Relaxed structures from a DFT study of the hcp Ru(0001) / 7.3 C atoms per nm² / CsCl-type NiAl(110) junction

They can include metastable forms and reference structures, such as a clean host or a free molecule. Learned potentials proposed many of the starting structures, and made any amorphous part.

One of the parted halves (6 C and 65 Ru atoms), relaxed in r2SCAN with the first 26 atoms held:
71
Lattice="7.0848 0 0 2.4468 11.5406 0 0 0 33" pbc="T T F"
Ru 3.029 0.592 6.5
Ru 0.493 1.479 6.5
Ru 5.041 2.367 6.5
Ru 2.504 3.255 6.5
Ru 7.052 4.143 6.5
Ru 4.515 5.03 6.5
Ru 1.979 5.918 6.5
Ru 6.527 6.806 6.5
Ru 3.99 7.694 6.5
Ru 8.538 8.581 6.5
Ru 6.001 9.469 6.5
Ru 3.465 10.357 6.5
Ru 8.013 11.244 6.5
Ru 0.003 0 8.635
Ru 4.551 0.888 8.635
Ru 2.014 1.776 8.635
Ru 6.562 2.663 8.635
Ru 4.026 3.551 8.635
Ru 1.489 4.439 8.635
Ru 6.037 5.327 8.635
Ru 3.5 6.214 8.635
Ru 8.048 7.102 8.635
Ru 5.512 7.99 8.635
Ru 2.975 8.878 8.635
Ru 7.523 9.765 8.635
Ru 4.986 10.653 8.635
Ru 3.025 0.59 10.745
Ru 0.497 1.473 10.746
Ru 8.021 11.249 10.741
Ru 5.039 2.37 10.761
Ru 2.505 3.253 10.773
Ru 7.052 4.142 10.75
Ru 4.514 5.035 10.765
Ru 1.981 5.909 10.754
Ru 6.525 6.811 10.756
Ru 3.984 7.691 10.767
Ru 8.54 8.581 10.769
Ru 5.997 9.476 10.76
Ru 3.465 10.364 10.772
Ru 4.539 0.883 12.893
Ru 2.019 1.788 12.936
Ru 6.569 2.665 12.904
Ru 4.021 3.557 12.91
Ru 1.484 4.421 12.891
Ru 6.048 5.341 12.901
Ru 8.056 7.09 12.923
Ru 5.511 7.992 12.884
Ru 2.985 8.901 12.905
Ru 7.527 9.785 12.88
Ru 4.961 10.659 12.931
Ru 3.481 6.208 12.954
Ru 2.468 11.535 12.956
Ru 3.067 0.631 15.017
Ru 0.5 1.548 15.026
Ru 5.084 2.333 15.01
Ru 7.011 4.159 15.007
Ru 4.594 5.098 15.019
Ru 6.462 6.858 14.959
Ru 4.062 7.62 15.01
Ru 8.465 8.563 14.971
Ru 6.104 9.405 15.007
Ru 7.955 11.265 15.016
Ru 2.516 3.252 15.126
Ru 1.972 6.027 15.184
Ru 3.461 10.307 15.3
C 6.952 0.173 16.138
C 4.202 3.572 16.101
C 1.373 4.442 16.13
C 5.25 10.682 16.121
C 2.926 8.722 16.432
C 2.477 7.466 16.479

One of the parted halves (35 Al and 35 Ni atoms), relaxed in r2SCAN with the first 28 atoms held:
70
Lattice="7.0848 0 0 2.4468 11.5406 0 0 0 33" pbc="T T F"
Al 1.732 0.207 23.58
Ni 6.462 1.031 23.58
Al 4.106 1.855 23.58
Ni 1.751 2.68 23.58
Al 6.48 3.504 23.58
Ni 4.124 4.328 23.58
Al 1.769 5.153 23.58
Ni 6.498 5.977 23.58
Al 4.143 6.801 23.58
Ni 1.787 7.626 23.58
Al 6.516 8.45 23.58
Ni 4.161 9.274 23.58
Al 8.89 10.099 23.58
Ni 6.535 10.923 23.58
Al 5.275 0.207 25.597
Ni 2.919 1.031 25.597
Al 0.564 1.855 25.597
Ni 5.293 2.68 25.597
Al 2.937 3.504 25.597
Ni 7.667 4.328 25.597
Al 5.311 5.153 25.597
Ni 2.956 5.977 25.597
Al 7.685 6.801 25.597
Ni 5.329 7.626 25.597
Al 2.974 8.45 25.597
Ni 7.703 9.274 25.597
Al 5.348 10.099 25.597
Ni 2.992 10.923 25.597
Al 5.274 0.208 17.47
Al 0.563 1.856 17.47
Al 2.937 3.505 17.47
Al 5.311 5.154 17.47
Al 7.684 6.802 17.47
Al 2.973 8.451 17.47
Al 5.347 10.1 17.47
Ni 2.919 1.032 17.643
Ni 5.292 2.681 17.642
Ni 7.666 4.329 17.642
Ni 2.955 5.978 17.643
Ni 5.329 7.627 17.643
Ni 7.702 9.275 17.642
Ni 2.992 10.924 17.643
Al 1.732 0.207 19.545
Al 4.106 1.855 19.545
Al 6.479 3.504 19.545
Al 1.768 5.153 19.545
Al 4.142 6.802 19.545
Al 6.516 8.45 19.545
Al 8.89 10.099 19.545
Ni 6.461 1.031 19.578
Ni 1.75 2.68 19.578
Ni 4.124 4.329 19.578
Ni 6.498 5.977 19.578
Ni 1.787 7.626 19.578
Ni 4.161 9.274 19.578
Ni 6.535 10.923 19.578
Al 5.275 0.207 21.574
Ni 2.919 1.031 21.563
Al 0.564 1.855 21.574
Ni 5.293 2.679 21.563
Al 2.937 3.504 21.574
Ni 7.667 4.328 21.563
Al 5.311 5.153 21.574
Ni 2.956 5.977 21.563
Al 7.685 6.801 21.574
Ni 5.33 7.625 21.563
Al 2.974 8.45 21.574
Ni 7.703 9.274 21.563
Al 5.348 10.098 21.574
Ni 2.992 10.923 21.562

One of the parted halves (4 C and 65 Ru atoms), relaxed in r2SCAN with the first 26 atoms held:
69
Lattice="7.0848 0 0 2.4468 11.5406 0 0 0 33" pbc="T T F"
Ru 3.029 0.592 6.5
Ru 0.493 1.479 6.5
Ru 5.041 2.367 6.5
Ru 2.504 3.255 6.5
Ru 7.052 4.143 6.5
Ru 4.515 5.03 6.5
Ru 1.979 5.918 6.5
Ru 6.527 6.806 6.5
Ru 3.99 7.694 6.5
Ru 8.538 8.581 6.5
Ru 6.001 9.469 6.5
Ru 3.465 10.357 6.5
Ru 8.013 11.244 6.5
Ru 0.003 0 8.635
Ru 4.551 0.888 8.635
Ru 2.014 1.776 8.635
Ru 6.562 2.663 8.635
Ru 4.026 3.551 8.635
Ru 1.489 4.439 8.635
Ru 6.037 5.327 8.635
Ru 3.5 6.214 8.635
Ru 8.048 7.102 8.635
Ru 5.512 7.99 8.635
Ru 2.975 8.878 8.635
Ru 7.523 9.765 8.635
Ru 4.986 10.653 8.635
Ru 0.486 1.475 10.738
Ru 4.514 5.03 10.731
Ru 8.538 8.585 10.737
Ru 3.036 0.588 10.777
Ru 5.038 2.365 10.763
Ru 2.508 3.255 10.761
Ru 7.043 4.142 10.769
Ru 1.977 5.924 10.767
Ru 6.526 6.807 10.751
Ru 3.984 7.702 10.77
Ru 6.002 9.475 10.791
Ru 3.468 10.356 10.754
Ru 8.012 11.246 10.792
Ru 0.022 0.008 12.891
Ru 4.544 0.888 12.944
Ru 2.001 1.797 12.873
Ru 6.559 2.665 12.924
Ru 4.017 3.56 12.928
Ru 1.484 4.441 12.86
Ru 6.037 5.324 12.927
Ru 3.503 6.211 12.928
Ru 8.049 7.111 12.921
Ru 5.511 7.982 12.873
Ru 2.961 8.882 12.916
Ru 4.993 10.648 12.941
Ru 7.524 9.763 12.962
Ru 0.517 1.518 15.002
Ru 5.02 2.456 14.978
Ru 2.572 3.189 15.035
Ru 6.967 4.113 15.045
Ru 4.554 4.989 14.958
Ru 1.997 5.978 15.028
Ru 6.568 6.75 15.023
Ru 3.91 7.662 15.024
Ru 8.602 8.494 14.973
Ru 3.467 10.306 15.029
Ru 3.024 0.687 15.081
Ru 7.993 11.245 15.15
Ru 6.009 9.446 15.17
C 1.494 4.418 16.041
C 0.087 0.011 16.096
C 5.478 7.856 16.106
C 6.389 11.021 16.194

One of the parted halves (35 Al, 2 C and 35 Ni atoms), relaxed in r2SCAN with the first 28 atoms held:
72
Lattice="7.0848 0 0 2.4468 11.5406 0 0 0 33" pbc="T T F"
Al 1.732 0.207 23.58
Ni 6.462 1.031 23.58
Al 4.106 1.855 23.58
Ni 1.751 2.68 23.58
Al 6.48 3.504 23.58
Ni 4.124 4.328 23.58
Al 1.769 5.153 23.58
Ni 6.498 5.977 23.58
Al 4.143 6.801 23.58
Ni 1.787 7.626 23.58
Al 6.516 8.45 23.58
Ni 4.161 9.274 23.58
Al 8.89 10.099 23.58
Ni 6.535 10.923 23.58
Al 5.275 0.207 25.597
Ni 2.919 1.031 25.597
Al 0.564 1.855 25.597
Ni 5.293 2.68 25.597
Al 2.937 3.504 25.597
Ni 7.667 4.328 25.597
Al 5.311 5.153 25.597
Ni 2.956 5.977 25.597
Al 7.685 6.801 25.597
Ni 5.329 7.626 25.597
Al 2.974 8.45 25.597
Ni 7.703 9.274 25.597
Al 5.348 10.099 25.597
Ni 2.992 10.923 25.597
C 6.478 3.52 17.086
C 8.893 10.082 17.088
Al 5.212 0.115 17.423
Al 0.627 1.946 17.423
Al 5.31 5.158 17.433
Al 2.975 8.443 17.433
Ni 5.097 2.466 17.546
Al 2.979 3.516 17.466
Ni 7.923 4.491 17.523
Al 7.685 6.801 17.468
Ni 7.448 9.11 17.525
Al 5.307 10.086 17.467
Ni 3.189 11.135 17.547
Ni 2.919 1.031 17.658
Ni 2.998 6.002 17.654
Ni 5.288 7.6 17.654
Ni 6.462 1.031 19.497
Al 6.489 3.505 19.464
Al 8.882 10.098 19.464
Al 1.748 0.229 19.606
Al 4.091 1.833 19.606
Ni 1.753 2.698 19.571
Ni 4.148 4.322 19.569
Al 1.805 5.176 19.593
Ni 6.501 5.969 19.565
Al 4.143 6.801 19.597
Ni 1.784 7.633 19.565
Al 6.48 8.426 19.594
Ni 4.137 9.28 19.569
Ni 6.533 10.904 19.571
Ni 7.659 4.318 21.539
Ni 7.711 9.285 21.539
Al 5.287 0.211 21.55
Ni 2.919 1.031 21.611
Al 0.552 1.851 21.55
Ni 5.3 2.698 21.558
Al 2.938 3.506 21.576
Al 5.32 5.151 21.567
Ni 2.964 5.98 21.608
Al 7.685 6.801 21.571
Ni 5.321 7.622 21.609
Al 2.965 8.452 21.567
Al 5.347 10.096 21.576
Ni 2.985 10.905 21.558
